Relaxed structures: Sr(111) on Mo2C(111) (ζ-Fe2N structure)

The metal film is strained to fit the substrate, and the learned potential PET-MAD placed it. DFT then relaxed the substrate's upper half and the film's two nearest planes, with the rest of the film rigid.

The strained film alone (40 Sr atoms), relaxed in r2SCAN+rVV10:
40
Lattice="3.8483 6.9775 0 -17.2109 6.9775 0 0 0 32.1679" pbc="T T F"
Sr -1.258 1.851 16.106
Sr -11.951 5.347 16.111
Sr -7.746 5.344 16.112
Sr -3.541 5.328 16.13
Sr 0.664 5.323 16.108
Sr -14.246 8.818 16.088
Sr -5.806 8.83 16.109
Sr -10.034 8.869 16.128
Sr -12.328 12.3 16.116
Sr -1.621 8.829 16.168
Sr -3.291 2.723 19.616
Sr 0.907 2.691 19.604
Sr -14.019 6.184 19.59
Sr -9.816 6.183 19.607
Sr -5.608 6.186 19.605
Sr -1.374 6.216 19.602
Sr 2.817 6.196 19.595
Sr -12.095 9.677 19.619
Sr -7.883 9.661 19.607
Sr -3.67 9.663 19.615
Sr -5.377 3.49 23.17
Sr -1.165 3.49 23.17
Sr -16.088 6.978 23.17
Sr -11.877 6.978 23.17
Sr -7.665 6.978 23.17
Sr -3.453 6.978 23.17
Sr 0.759 6.978 23.17
Sr -14.164 10.467 23.17
Sr -9.952 10.467 23.17
Sr -5.741 10.467 23.17
Sr -1.044 1.164 26.672
Sr -7.543 4.653 26.672
Sr -3.332 4.653 26.672
Sr 0.88 4.652 26.672
Sr -14.043 8.141 26.672
Sr -9.831 8.141 26.672
Sr -5.619 8.141 26.672
Sr -1.407 8.141 26.672
Sr -12.119 11.63 26.672
Sr -7.907 11.63 26.672

The substrate's slab alone (36 C and 72 Mo atoms), relaxed in r2SCAN+rVV10:
108
Lattice="3.8483 6.9775 0 -17.2109 6.9775 0 0 0 32.1679" pbc="T T F"
Mo -14.463 7.814 5.5
Mo -7.443 7.814 5.5
Mo -0.423 7.814 5.5
C -2.832 2.102 6.064
C -11.465 5.328 6.086
C -4.445 5.329 6.086
C 2.575 5.329 6.086
Mo -11.657 7.441 6.064
Mo -4.638 7.441 6.064
Mo 2.382 7.441 6.064
C -13.023 9.079 6.064
C -6.003 9.079 6.064
Mo -9.433 5.487 6.278
Mo -2.413 5.487 6.278
Mo -12.604 12.465 6.278
Mo -6.471 5.262 6.609
Mo 0.549 5.262 6.609
Mo -9.642 12.239 6.609
C -6.412 3.217 6.891
C 0.608 3.217 6.891
Mo -4.332 3.382 6.911
C -9.584 10.195 6.891
Mo -14.523 10.36 6.911
Mo -7.503 10.36 6.911
C -14.968 6.743 7.039
C -7.948 6.743 7.039
C -0.928 6.743 7.039
Mo -1.437 3.144 7.264
Mo -11.628 10.121 7.264
Mo -4.608 10.121 7.264
Mo -16.483 8.181 7.472
Mo -9.464 8.181 7.472
Mo -2.444 8.181 7.472
Mo -13.484 7.887 8.03
Mo -6.464 7.887 8.03
Mo 0.555 7.887 8.03
Mo -11.351 6.031 8.271
Mo -4.332 6.031 8.271
Mo 2.688 6.031 8.271
Mo -8.453 5.739 8.809
Mo -1.433 5.739 8.809
Mo -11.625 12.717 8.809
Mo -6.242 3.809 9.06
Mo 0.778 3.809 9.06
Mo -9.413 10.787 9.06
C -8.32 3.682 9.286
C -1.3 3.682 9.286
C -16.926 7.17 9.286
C -9.906 7.17 9.286
C -2.886 7.171 9.286
C -11.492 10.659 9.286
Mo -3.379 3.549 9.51
Mo -13.57 10.526 9.51
Mo -6.55 10.526 9.51
Mo -1.11 1.667 9.887
Mo -11.302 8.644 9.887
Mo -4.282 8.644 9.887
C -3.207 1.529 10.081
C -11.852 4.954 10.084
C -4.832 4.954 10.084
C 2.187 4.954 10.084
C -13.398 8.507 10.081
C -6.379 8.507 10.081
Mo -15.491 8.343 10.325
Mo -8.471 8.343 10.325
Mo -1.451 8.343 10.325
Mo -13.264 6.444 10.543
Mo -6.244 6.444 10.543
Mo 0.776 6.444 10.543
Mo -10.393 6.126 11.07
Mo -3.373 6.126 11.07
Mo -13.564 13.104 11.07
Mo -8.255 4.291 11.323
Mo -1.235 4.291 11.323
Mo -11.426 11.269 11.323
Mo -5.254 3.98 11.905
Mo 1.765 3.98 11.905
Mo -8.426 10.957 11.905
Mo -3.082 2.05 12.104
Mo -13.273 9.027 12.104
Mo -6.254 9.027 12.104
C -6.768 5.433 12.305
C 0.251 5.433 12.305
C -9.94 12.41 12.305
Mo -0.19 1.81 12.45
Mo -10.382 8.788 12.45
Mo -3.362 8.788 12.45
C -15.317 8.949 12.483
C -8.297 8.949 12.483
C -1.278 8.949 12.483
Mo -15.263 6.906 12.75
Mo -8.243 6.906 12.75
Mo -1.223 6.906 12.75
Mo -12.301 6.68 13.078
Mo -5.282 6.68 13.078
Mo 1.738 6.68 13.078
C -1.681 3.106 13.292
Mo -10.078 4.731 13.287
Mo -3.058 4.731 13.287
C -10.271 6.837 13.261
C -3.251 6.837 13.261
C 3.768 6.837 13.261
C -11.872 10.083 13.292
C -4.853 10.083 13.292
Mo -13.25 11.709 13.287
Mo -7.257 4.366 13.854
Mo -0.237 4.366 13.854
Mo -10.429 11.344 13.854

The strained film alone (40 Sr atoms), relaxed in r2SCAN+rVV10:
40
Lattice="3.8483 6.9775 0 -17.2109 6.9775 0 0 0 32.1679" pbc="T T F"
Sr -1.189 1.303 16.148
Sr -7.689 4.791 16.148
Sr -3.478 4.792 16.149
Sr 0.735 4.791 16.148
Sr -14.189 8.28 16.149
Sr -9.977 8.281 16.148
Sr -5.765 8.28 16.149
Sr -1.553 8.28 16.149
Sr -12.264 11.769 16.149
Sr -8.052 11.769 16.148
Sr -3.242 2.326 19.615
Sr 0.981 2.32 19.615
Sr -13.952 5.814 19.615
Sr -9.735 5.811 19.615
Sr -5.522 5.811 19.615
Sr -1.316 5.814 19.615
Sr 2.904 5.809 19.616
Sr -12.027 9.303 19.614
Sr -7.811 9.3 19.615
Sr -3.598 9.3 19.614
Sr -5.214 3.34 23.144
Sr -1.002 3.34 23.144
Sr -15.926 6.829 23.144
Sr -11.714 6.829 23.144
Sr -7.502 6.829 23.144
Sr -3.29 6.829 23.144
Sr 0.922 6.829 23.144
Sr -14.001 10.318 23.144
Sr -9.79 10.318 23.144
Sr -5.578 10.318 23.144
Sr -0.881 1.014 26.646
Sr -7.381 4.503 26.646
Sr -3.169 4.503 26.646
Sr 1.043 4.503 26.646
Sr -13.88 7.992 26.646
Sr -9.668 7.992 26.646
Sr -5.456 7.992 26.646
Sr -1.245 7.992 26.646
Sr -11.956 11.48 26.646
Sr -7.744 11.48 26.646
